Relaxed structures from a DFT study of these cases:
- RuO4 adsorbed on a full inhibitor layer of butylphosphonic acid (bound by BuPO3H2 → PC4H10O3* + ½ H2; 5.4 per nm²) on bare Cu(111)
- the reaction [C4H9O3P]H* + RuO4 → [C4H9O3P]ORuO2(OH)* at a full inhibitor layer of butylphosphonic acid (bound by BuPO3H2 → PC4H10O3* + ½ H2; 5.4 per nm²) on bare Cu(111)
- the reaction RuO4 → RuO3* + O* at a full inhibitor layer of butylphosphonic acid (bound by BuPO3H2 → PC4H10O3* + ½ H2; 5.4 per nm²) on bare Cu(111)
- RuO4 adsorbed on a full inhibitor layer of butylphosphonic acid (bound by BuPO3H2 → PC4H10O3* + ½ H2; 5.4 per nm²), less one molecule per cell, on bare Cu(111)
- the reaction RuO4 → RuO3* + O* at a full inhibitor layer of butylphosphonic acid (bound by BuPO3H2 → PC4H10O3* + ½ H2; 5.4 per nm²), less one molecule per cell, on bare Cu(111)
- the reaction [C4H9O3P]H* + RuO4 → [C4H9O3P]RuO3(OH)* at a full inhibitor layer of butylphosphonic acid (bound by BuPO3H2 → PC4H10O3* + ½ H2; 5.4 per nm²), less one molecule per cell, on bare Cu(111)
- the reaction RuO4 → RuO4* (between the inhibitors) at a full inhibitor layer of butylphosphonic acid (bound by BuPO3H2 → PC4H10O3* + ½ H2; 5.4 per nm²), less one molecule per cell, on bare Cu(111)

They can include metastable forms and reference structures, such as a clean host or a free molecule. Learned potentials proposed many of the starting structures, and made any amorphous part.

A slab (C28Cu108H70O25P7Ru), relaxed in r2SCAN+rVV10 with the first 54 atoms held:
239
Lattice="13.0813 0 0 -6.5407 11.3288 0 0 0 27.5" pbc="T T F"
Cu 2.907 0 6
Cu 7.267 0 6
Cu 11.628 0 6
Cu 0.727 1.259 6
Cu 5.087 1.259 6
Cu 9.448 1.259 6
Cu -1.454 2.518 6
Cu 2.907 2.518 6
Cu 7.267 2.518 6
Cu 0.727 3.776 6
Cu 5.087 3.776 6
Cu 9.448 3.776 6
Cu -1.454 5.035 6
Cu 2.907 5.035 6
Cu 7.267 5.035 6
Cu -3.634 6.294 6
Cu 0.727 6.294 6
Cu 5.087 6.294 6
Cu -1.454 7.553 6
Cu 2.907 7.553 6
Cu 7.267 7.553 6
Cu -3.634 8.811 6
Cu 0.727 8.811 6
Cu 5.087 8.811 6
Cu -5.814 10.07 6
Cu -1.453 10.07 6
Cu 2.907 10.07 6
Cu 1.454 0 8.055
Cu 5.814 0 8.055
Cu 10.174 0 8.055
Cu -0.727 1.259 8.055
Cu 3.634 1.259 8.055
Cu 7.994 1.259 8.055
Cu 1.454 2.518 8.055
Cu 5.814 2.518 8.055
Cu 10.174 2.518 8.055
Cu -0.727 3.776 8.055
Cu 3.634 3.776 8.055
Cu 7.994 3.776 8.055
Cu -2.907 5.035 8.055
Cu 1.454 5.035 8.055
Cu 5.814 5.035 8.055
Cu -0.727 6.294 8.055
Cu 3.634 6.294 8.055
Cu 7.994 6.294 8.055
Cu -2.907 7.553 8.055
Cu 1.454 7.553 8.055
Cu 5.814 7.553 8.055
Cu -5.087 8.811 8.055
Cu -0.727 8.811 8.055
Cu 3.634 8.811 8.055
Cu -2.907 10.07 8.055
Cu 1.454 10.07 8.055
Cu 5.814 10.07 8.055
Cu -0.019 10.076 10.041
Cu 4.32 0.012 10.106
Cu 2.174 1.236 10.104
Cu 10.886 1.242 10.075
Cu 6.52 1.269 10.126
Cu -0.014 2.499 10.082
Cu 4.355 2.49 10.087
Cu 8.724 2.512 10.136
Cu 2.164 3.77 10.106
Cu 6.549 3.772 10.124
Cu 10.893 3.759 10.149
Cu 0.004 5.007 10.118
Cu 4.346 5.027 10.092
Cu 8.728 5.004 10.1
Cu -2.158 6.269 10.141
Cu 2.192 6.279 10.113
Cu 6.531 6.278 10.106
Cu -0.005 7.538 10.095
Cu 4.344 7.523 10.133
Cu 8.709 7.538 10.087
Cu -2.208 8.772 10.1
Cu 2.19 8.792 10.116
Cu 4.341 10.046 10.109
Cu 2.154 11.314 10.093
Cu 6.537 11.279 10.085
Cu 6.529 8.795 10.157
Cu -4.377 10.047 10.165
Cu -1.567 10.056 12.013
Cu 7.272 0.056 12.129
Cu 0.706 1.202 12.05
Cu 9.449 1.229 12.096
Cu 11.616 2.447 12.126
Cu 2.874 2.465 12.082
Cu 5.099 3.762 12.061
Cu 7.284 5.016 12.142
Cu 0.737 6.233 12.091
Cu 5.107 6.235 12.144
Cu -3.59 6.29 12.062
Cu 7.254 7.541 12.131
Cu 0.706 8.923 12.05
Cu 5.058 11.282 12.056
Cu 2.844 0 12.202
Cu 5.073 1.254 12.228
Cu 7.272 2.549 12.159
Cu 0.721 3.654 12.16
Cu 9.497 3.753 12.232
Cu -1.413 4.971 12.19
Cu 2.892 5.025 12.16
Cu -1.411 7.529 12.205
Cu 2.865 7.555 12.242
Cu -3.656 8.766 12.159
Cu 5.043 8.769 12.154
Cu 2.886 10.072 12.162
Cu 7.211 10.027 12.267
O -0.273 10.313 13.314
O 3.517 3.6 13.654
O 8.243 6.119 13.698
O 1.842 6.553 13.725
O 11.818 0.836 13.819
O 8.971 0.268 13.866
O 7.596 2.385 14.042
O -0.771 4.98 14.032
O 4.241 8.459 13.977
O -0.981 7.555 14.11
O -3.596 8.765 14.079
O -3.789 11.279 14.136
O 4.981 1.619 14.161
O 0.74 3.014 14.187
O 9.714 4.19 14.23
O 5.082 6.083 14.152
Ru 0.715 8.02 14.319
O 6.683 10.125 14.264
H -1.196 10.303 14.53
P 8.376 1.331 14.809
P 4.311 2.828 14.755
P 9.067 5.44 14.827
P 12.532 0.01 14.898
H 5.286 4.76 14.888
H 1.629 5.626 14.881
H -2.256 6.816 14.897
P 4.882 7.412 14.891
H 6.531 8.8 14.941
P -3.333 10.033 14.894
H 0.704 1.739 15.019
P 0.093 4.17 14.976
H 9.735 2.924 15.095
O 5.335 3.86 15.347
O 1.567 9.019 15.344
O -1.825 10.157 15.316
O 6.273 7.925 15.399
O -2.956 6.394 15.463
O 0.478 0.945 15.612
O 9.543 2.061 15.583
O 1.218 5.057 15.624
H 0.144 11.27 15.677
H 2.562 1.67 15.806
H 4.179 10.132 15.825
H 7.337 4.288 15.877
H 3.009 6.576 16.033
C 7.359 0.672 16.117
C 3.282 2.409 16.149
H -1.472 2.79 16.068
C 8.015 5.075 16.212
C 4.89 10.861 16.225
H -5.052 9.319 16.32
H 10.859 0.44 16.435
H 6.74 1.527 16.408
H 2.744 3.325 16.416
C -0.863 3.637 16.389
H 7.417 5.978 16.374
C 3.886 7.14 16.352
C -4.125 9.863 16.496
H -1.549 4.47 16.577
H 3.517 8.117 16.676
H -4.404 10.859 16.847
H 2.161 10.592 17.049
H 4.487 0.89 17.098
H 5.05 5.49 17.143
H -2.875 8.208 17.108
C 8.063 0.098 17.342
H 9.348 3.777 17.319
H 6.122 9.441 17.309
C 4.053 1.862 17.354
H 0.608 2.475 17.458
C 8.725 4.658 17.501
C 4.583 6.412 17.503
C -3.29 9.123 17.54
C 5.59 10.376 17.5
H 4.887 2.528 17.605
C -0.096 3.284 17.661
H 8.709 0.861 17.793
H 9.39 5.459 17.839
H -2.437 9.742 17.833
H 6.345 11.111 17.799
H 5.389 7.039 17.902
H -0.168 10.226 17.872
H 0.491 4.145 17.993
H 7.013 3.577 18.213
H 2.786 5.458 18.174
H 2.283 1.101 18.311
H 11.385 2.047 18.386
H 3.843 9.451 18.351
C 0.496 10.947 18.362
H 8.134 8.115 18.462
C 3.144 1.726 18.573
C 7.714 4.33 18.594
C 3.591 6.064 18.608
H 6.407 0.467 18.651
C 4.618 10.163 18.654
H 2.733 2.712 18.821
C -1.052 2.849 18.767
H 7.114 5.222 18.807
C -4.118 8.766 18.769
H 4.093 11.1 18.868
H -1.721 3.681 19.013
H 3.117 6.982 18.974
H -4.581 9.674 19.176
H 1.69 9.43 19.349
H 4.704 4.39 19.419
H -2.832 7.164 19.459
H 4.21 0.13 19.586
C 1.113 10.322 19.604
H 8.929 2.905 19.686
H 5.819 8.708 19.727
C 3.846 1.141 19.789
H 0.299 1.508 19.803
C 4.238 5.316 19.765
C -3.291 8.078 19.846
C 8.367 3.825 19.872
C 5.308 9.657 19.912
C -0.327 2.377 20.02
H 4.707 1.75 20.079
H 1.788 11.021 20.106
H 5.017 5.919 20.239
H -2.483 8.728 20.191
H 9.066 4.563 20.275
H 0.345 10.027 20.323
H 6.06 10.37 20.261
H 0.325 3.16 20.415
H 3.507 5.055 20.532
H 3.173 1.088 20.648
H 7.624 3.613 20.644
H -3.898 7.809 20.713
H 4.593 9.501 20.722
H -1.029 2.096 20.808

A slab (C28Cu108H70O21P7), relaxed in r2SCAN+rVV10 with the first 54 atoms held:
234
Lattice="13.0813 0 0 -6.5407 11.3288 0 0 0 27.5" pbc="T T F"
Cu 2.907 0 6
Cu 7.267 0 6
Cu 11.628 0 6
Cu 0.727 1.259 6
Cu 5.087 1.259 6
Cu 9.448 1.259 6
Cu -1.454 2.518 6
Cu 2.907 2.518 6
Cu 7.267 2.518 6
Cu 0.727 3.776 6
Cu 5.087 3.776 6
Cu 9.448 3.776 6
Cu -1.454 5.035 6
Cu 2.907 5.035 6
Cu 7.267 5.035 6
Cu -3.634 6.294 6
Cu 0.727 6.294 6
Cu 5.087 6.294 6
Cu -1.454 7.553 6
Cu 2.907 7.553 6
Cu 7.267 7.553 6
Cu -3.634 8.811 6
Cu 0.727 8.811 6
Cu 5.087 8.811 6
Cu -5.814 10.07 6
Cu -1.453 10.07 6
Cu 2.907 10.07 6
Cu 1.454 0 8.055
Cu 5.814 0 8.055
Cu 10.174 0 8.055
Cu -0.727 1.259 8.055
Cu 3.634 1.259 8.055
Cu 7.994 1.259 8.055
Cu 1.454 2.518 8.055
Cu 5.814 2.518 8.055
Cu 10.174 2.518 8.055
Cu -0.727 3.776 8.055
Cu 3.634 3.776 8.055
Cu 7.994 3.776 8.055
Cu -2.907 5.035 8.055
Cu 1.454 5.035 8.055
Cu 5.814 5.035 8.055
Cu -0.727 6.294 8.055
Cu 3.634 6.294 8.055
Cu 7.994 6.294 8.055
Cu -2.907 7.553 8.055
Cu 1.454 7.553 8.055
Cu 5.814 7.553 8.055
Cu -5.087 8.811 8.055
Cu -0.727 8.811 8.055
Cu 3.634 8.811 8.055
Cu -2.907 10.07 8.055
Cu 1.454 10.07 8.055
Cu 5.814 10.07 8.055
Cu 2.191 1.229 10.145
Cu 6.514 1.248 10.112
Cu 10.904 1.26 10.103
Cu -0.006 2.486 10.066
Cu 4.35 2.474 10.097
Cu 8.719 2.523 10.09
Cu 2.182 3.745 10.076
Cu 6.559 3.764 10.106
Cu -0.001 5.024 10.083
Cu 4.352 5.019 10.062
Cu 8.725 5.011 10.107
Cu -2.194 6.272 10.117
Cu 2.176 6.311 10.11
Cu 6.528 6.269 10.095
Cu -0.008 7.54 10.069
Cu 4.356 7.524 10.121
Cu 8.707 7.534 10.087
Cu -2.221 8.801 10.069
Cu 2.198 8.816 10.147
Cu 6.512 8.806 10.128
Cu -0.001 10.063 10.073
Cu -2.204 11.327 10.145
Cu 2.173 11.307 10.095
Cu 6.532 11.29 10.103
Cu -2.173 3.766 10.15
Cu -4.382 10.055 10.175
Cu 4.333 10.059 10.156
Cu 9.455 1.269 12.04
Cu 5.09 3.733 12.024
Cu 0.757 3.757 12.028
Cu 0.75 1.2 12.071
Cu 7.237 2.548 12.128
Cu 2.887 5.036 12.052
Cu 7.268 4.988 12.146
Cu 5.088 6.182 12.133
Cu 0.738 6.313 12.125
Cu 9.461 6.268 12.118
Cu 7.232 7.52 12.066
Cu -1.435 7.563 12.079
Cu -3.628 8.739 12.136
Cu 0.688 8.784 12.115
Cu -1.449 10.018 12.059
Cu 0.655 11.254 12.092
Cu 5.054 11.325 12.11
Cu 5.07 1.214 12.241
Cu -1.411 2.514 12.167
Cu 2.91 2.507 12.158
Cu 9.515 3.736 12.193
Cu -1.418 5.097 12.168
Cu 2.867 7.536 12.209
Cu 5.05 8.755 12.161
Cu 7.213 10.005 12.23
Cu 2.847 10.08 12.272
Cu -3.647 11.267 12.282
O 7.89 1.244 13.577
O 0.049 3.137 13.796
O 8.23 5.81 13.783
O 11.873 0.648 13.945
O 4.033 8.152 13.897
O 3.188 3.036 14.097
O -3.702 8.427 14.073
O 5.057 1.308 14.249
O 4.878 5.803 14.172
O 2.691 10.565 14.238
O 9.587 3.755 14.277
O -0.684 5.515 14.265
O 6.689 9.867 14.262
O -3.655 10.956 14.336
H -1.2 9.222 14.413
H 2.237 4.044 14.712
P 8.55 0.481 14.755
P 0.074 4.295 14.793
H 5.18 4.495 14.825
P 4.346 2.446 14.929
P 9.038 5.067 14.862
H -1.985 5.843 14.93
P 4.692 7.159 14.858
H 6.383 8.555 14.885
P -3.274 9.597 14.93
P 6.14 11.145 14.923
H 1.678 0.314 15.009
H 9.596 2.381 14.99
O 1.564 4.72 15.072
O 5.383 3.588 15.241
O -1.701 9.507 15.203
O 6.078 7.694 15.349
O -2.876 5.944 15.411
O 0.831 0.633 15.47
O 9.516 1.494 15.469
H -0.102 11.069 15.515
C 7.362 0.042 16.011
H 7.194 4.173 16.02
H 2.782 6.449 16.039
H 4.301 10.182 15.977
H -1.607 3.421 16.223
H 2.674 1.531 16.315
C 8.027 4.816 16.307
C 3.707 6.952 16.338
H 1.524 9.368 16.314
C -0.563 3.717 16.362
H -5.016 9.253 16.407
C 5.13 10.788 16.36
C 3.595 2.074 16.524
H 7.604 5.801 16.542
H 11.228 0.423 16.63
H 7.138 0.954 16.573
H 0.005 2.799 16.557
C -3.962 9.484 16.58
H 3.439 7.953 16.69
H 3.282 3.058 16.901
C 1.343 10.26 16.923
H 4.805 5.218 17.033
H -3.235 7.495 17.009
H -3.937 10.482 17.027
H 4.697 0.358 17.214
H 9.161 3.242 17.257
H 6.18 9.157 17.313
H -1.12 5.525 17.409
C 4.435 6.168 17.435
H 2.308 10.547 17.354
C 8.771 4.234 17.508
C -0.398 4.707 17.514
H 0.596 5.164 17.465
C -3.353 8.451 17.524
C 4.394 1.34 17.591
H -0.617 9.755 17.59
C 5.791 10.144 17.575
H 5.319 1.88 17.824
H 9.636 4.861 17.751
H 5.32 6.729 17.754
H -2.348 8.768 17.818
H 6.645 10.748 17.902
C 0.365 9.927 18.039
H 0.876 7.828 18.197
H 2.672 5.312 18.309
H 3.954 9.387 18.391
H 6.983 3.521 18.456
H 7.9 7.839 18.465
H 2.602 0.717 18.6
C 3.547 5.884 18.64
C 7.861 4.12 18.725
C 4.806 9.985 18.731
H 0.257 10.794 18.7
C -4.219 8.27 18.766
C 0.779 8.705 18.844
C 3.562 1.178 18.862
H 0.155 3.207 18.944
H -1.559 3.571 18.924
C -0.566 4.03 18.87
H 7.478 5.116 18.981
H 3.159 6.828 19.038
H 4.398 10.968 18.998
H -4.451 9.25 19.2
H 3.315 2.172 19.254
H 1.742 8.863 19.338
H 4.675 4.175 19.351
H -3.302 6.413 19.395
H 0.046 8.463 19.618
H -2.093 10.665 19.584
H 8.93 2.503 19.693
C 4.28 5.12 19.734
H 5.805 8.331 19.713
C -3.561 7.387 19.815
C 4.249 0.351 19.938
C 8.559 3.505 19.929
C -0.369 4.993 20.032
H 0.634 5.429 20.011
H -1.082 5.818 19.983
C 5.427 9.327 19.955
H 5.127 5.696 20.114
H 5.208 0.793 20.223
H 9.415 4.11 20.239
H -2.638 7.843 20.183
H 6.267 9.913 20.335
H 3.624 4.894 20.576
H 8.866 7.217 20.673
H 3.636 0.278 20.838
H 7.886 3.42 20.784
H 4.7 9.22 20.763
H -0.499 4.495 20.995

A slab (C28Cu108H70O25P7Ru), relaxed in r2SCAN+rVV10 with the first 54 atoms held:
239
Lattice="13.0813 0 0 -6.5407 11.3288 0 0 0 27.5" pbc="T T F"
Cu 2.907 0 6
Cu 7.267 0 6
Cu 11.628 0 6
Cu 0.727 1.259 6
Cu 5.087 1.259 6
Cu 9.448 1.259 6
Cu -1.454 2.518 6
Cu 2.907 2.518 6
Cu 7.267 2.518 6
Cu 0.727 3.776 6
Cu 5.087 3.776 6
Cu 9.448 3.776 6
Cu -1.454 5.035 6
Cu 2.907 5.035 6
Cu 7.267 5.035 6
Cu -3.634 6.294 6
Cu 0.727 6.294 6
Cu 5.087 6.294 6
Cu -1.454 7.553 6
Cu 2.907 7.553 6
Cu 7.267 7.553 6
Cu -3.634 8.811 6
Cu 0.727 8.811 6
Cu 5.087 8.811 6
Cu -5.814 10.07 6
Cu -1.453 10.07 6
Cu 2.907 10.07 6
Cu 1.454 0 8.055
Cu 5.814 0 8.055
Cu 10.174 0 8.055
Cu -0.727 1.259 8.055
Cu 3.634 1.259 8.055
Cu 7.994 1.259 8.055
Cu 1.454 2.518 8.055
Cu 5.814 2.518 8.055
Cu 10.174 2.518 8.055
Cu -0.727 3.776 8.055
Cu 3.634 3.776 8.055
Cu 7.994 3.776 8.055
Cu -2.907 5.035 8.055
Cu 1.454 5.035 8.055
Cu 5.814 5.035 8.055
Cu -0.727 6.294 8.055
Cu 3.634 6.294 8.055
Cu 7.994 6.294 8.055
Cu -2.907 7.553 8.055
Cu 1.454 7.553 8.055
Cu 5.814 7.553 8.055
Cu -5.087 8.811 8.055
Cu -0.727 8.811 8.055
Cu 3.634 8.811 8.055
Cu -2.907 10.07 8.055
Cu 1.454 10.07 8.055
Cu 5.814 10.07 8.055
Cu 2.188 1.225 10.079
Cu 6.521 1.253 10.145
Cu 10.877 1.253 10.08
Cu -0.018 2.507 10.105
Cu 4.352 2.478 10.08
Cu 8.717 2.517 10.137
Cu 2.146 3.766 10.114
Cu 6.538 3.764 10.105
Cu -0.018 4.986 10.105
Cu 4.343 5.025 10.092
Cu 8.72 5.008 10.085
Cu -2.173 6.278 10.127
Cu 2.193 6.271 10.094
Cu 6.532 6.284 10.099
Cu -0.015 7.527 10.058
Cu 4.354 7.523 10.127
Cu 8.714 7.553 10.093
Cu -2.197 8.803 10.123
Cu 2.188 8.786 10.073
Cu 4.361 10.046 10.08
Cu -0.014 10.075 10.095
Cu 2.161 11.319 10.073
Cu 6.535 11.287 10.073
Cu 10.888 3.762 10.172
Cu 6.535 8.8 10.162
Cu -4.381 10.045 10.16
Cu -2.185 11.306 10.178
Cu 0.729 1.211 12.017
Cu 5.079 3.745 12.041
Cu 0.709 6.18 12.013
Cu -3.618 6.294 12.05
Cu 0.791 8.834 12.025
Cu 5.053 11.288 12.035
Cu 9.431 1.227 12.103
Cu 2.854 2.446 12.056
Cu 7.248 2.542 12.147
Cu 2.888 5.013 12.143
Cu 7.254 4.999 12.097
Cu 5.097 6.23 12.146
Cu -1.446 7.519 12.142
Cu 7.257 7.565 12.138
Cu 5.06 8.78 12.15
Cu 2.91 10.057 12.053
Cu 5.09 1.23 12.247
Cu 11.62 2.461 12.164
Cu 9.482 3.764 12.229
Cu -1.451 5.01 12.218
Cu 2.911 7.544 12.19
Cu -3.629 8.784 12.187
Cu -1.415 10.052 12.21
Cu -3.652 11.302 12.169
Cu 0.732 11.305 12.151
Cu 0.693 3.676 12.258
Cu 7.207 10.06 12.275
O 1.622 6.909 13.507
O -0.445 8.594 13.482
O 3.435 3.551 13.641
O 8.04 6.106 13.659
O 8.567 0.299 13.821
O 11.585 0.986 13.781
O -0.878 5.633 14.045
O 4.162 8.477 13.963
O 7.39 2.522 14.08
O -3.975 11.253 14.086
O 5.091 6.123 14.171
O -3.385 8.783 14.182
O 4.865 1.59 14.287
O 9.661 4.304 14.262
O 6.551 10.344 14.295
O 0.655 3.648 14.359
P 8.158 1.428 14.797
P 4.17 2.841 14.799
P 8.848 5.475 14.823
H 4.785 0.165 14.95
P 12.396 0.253 14.861
H 5.163 4.782 14.9
P 4.832 7.458 14.884
Ru 0.531 7.695 14.882
P -3.375 10.13 14.916
H 0.437 2.167 14.98
H 9.607 2.978 14.989
H -3.208 7.426 14.967
H 6.376 8.962 14.963
P -0.065 4.811 15.062
O -1.902 10.558 15.286
O 9.433 2.086 15.442
O 5.157 3.895 15.395
O 6.201 8.055 15.383
O 0.323 1.291 15.469
O -3.347 6.568 15.478
O 1.522 8.865 15.543
H 2.398 1.683 15.832
H 7.198 4.131 15.817
O 0.845 5.853 15.79
H 4.104 10.367 15.846
H 0.174 11.205 15.846
O -1.04 7.8 15.936
H -1.643 3.277 15.954
H 2.998 6.529 15.981
C 7.251 0.761 16.192
C 3.096 2.449 16.167
C 7.803 4.964 16.168
H -5.092 9.263 16.245
C 4.811 11.109 16.235
H 7.137 5.816 16.336
C 3.846 7.127 16.336
H 6.506 1.523 16.443
H 2.52 3.359 16.365
C -1.086 4.118 16.371
H 10.773 0.677 16.461
C -4.248 9.916 16.466
H -1.817 4.891 16.627
H -0.977 7.116 16.62
H 3.434 8.081 16.673
H -4.661 10.89 16.744
H 5.195 5.601 17.075
H 4.371 1.055 17.222
H -2.844 8.469 17.238
H 2.27 10.974 17.161
H 0.395 2.886 17.349
H 9.226 3.78 17.287
H 6.05 9.675 17.294
C 8.101 0.434 17.418
C 3.844 1.995 17.424
C 8.523 4.598 17.467
C 4.566 6.397 17.473
H -0.486 9.857 17.508
C 5.528 10.614 17.494
C -0.32 3.669 17.616
C -3.427 9.317 17.606
H 8.687 1.315 17.694
H 4.606 2.736 17.694
H 12.832 0.016 17.787
H 9.107 5.451 17.829
H 3.009 4.997 17.923
H 0.26 4.507 18.02
H 5.228 7.098 17.995
H -2.7 10.052 17.961
H 6.909 3.351 18.144
H 11.189 2.346 18.238
H 2.117 1.084 18.326
H 1.959 7.197 18.326
H 0.919 9.176 18.311
H 8.031 8.144 18.373
H 3.777 9.707 18.364
C 0.123 9.919 18.412
C 7.528 4.165 18.541
C 3.58 5.765 18.456
C 2.901 1.798 18.605
C 0.723 11.305 18.609
C -1.27 3.133 18.682
C 4.565 10.41 18.661
H 6.472 0.712 18.795
H 2.389 2.742 18.816
H 6.842 4.992 18.753
C -4.315 8.864 18.757
H 10.598 0.027 18.881
H -1.96 3.93 18.98
C 2.611 6.757 19.084
H -4.893 9.716 19.133
H 4.146 5.246 19.238
H -0.501 9.627 19.26
H -2.945 7.376 19.534
H 1.356 11.305 19.503
H 0.096 1.747 19.639
H 8.855 2.852 19.646
H 3.145 7.569 19.585
H 4.111 0.35 19.677
H 5.747 8.935 19.727
C 8.206 3.713 19.827
H 1.97 6.272 19.823
C 3.621 1.311 19.854
C -0.551 2.587 19.907
C -3.52 8.235 19.892
C 5.263 9.897 19.912
H 4.394 2.022 20.161
H 8.824 4.511 20.246
H 6.035 10.595 20.245
H -2.811 8.949 20.317
H 0.08 3.353 20.367
H 7.475 3.424 20.584
H 2.931 1.186 20.691
H -1.257 2.238 20.663
H -4.17 7.89 20.699
H 4.558 9.764 20.735
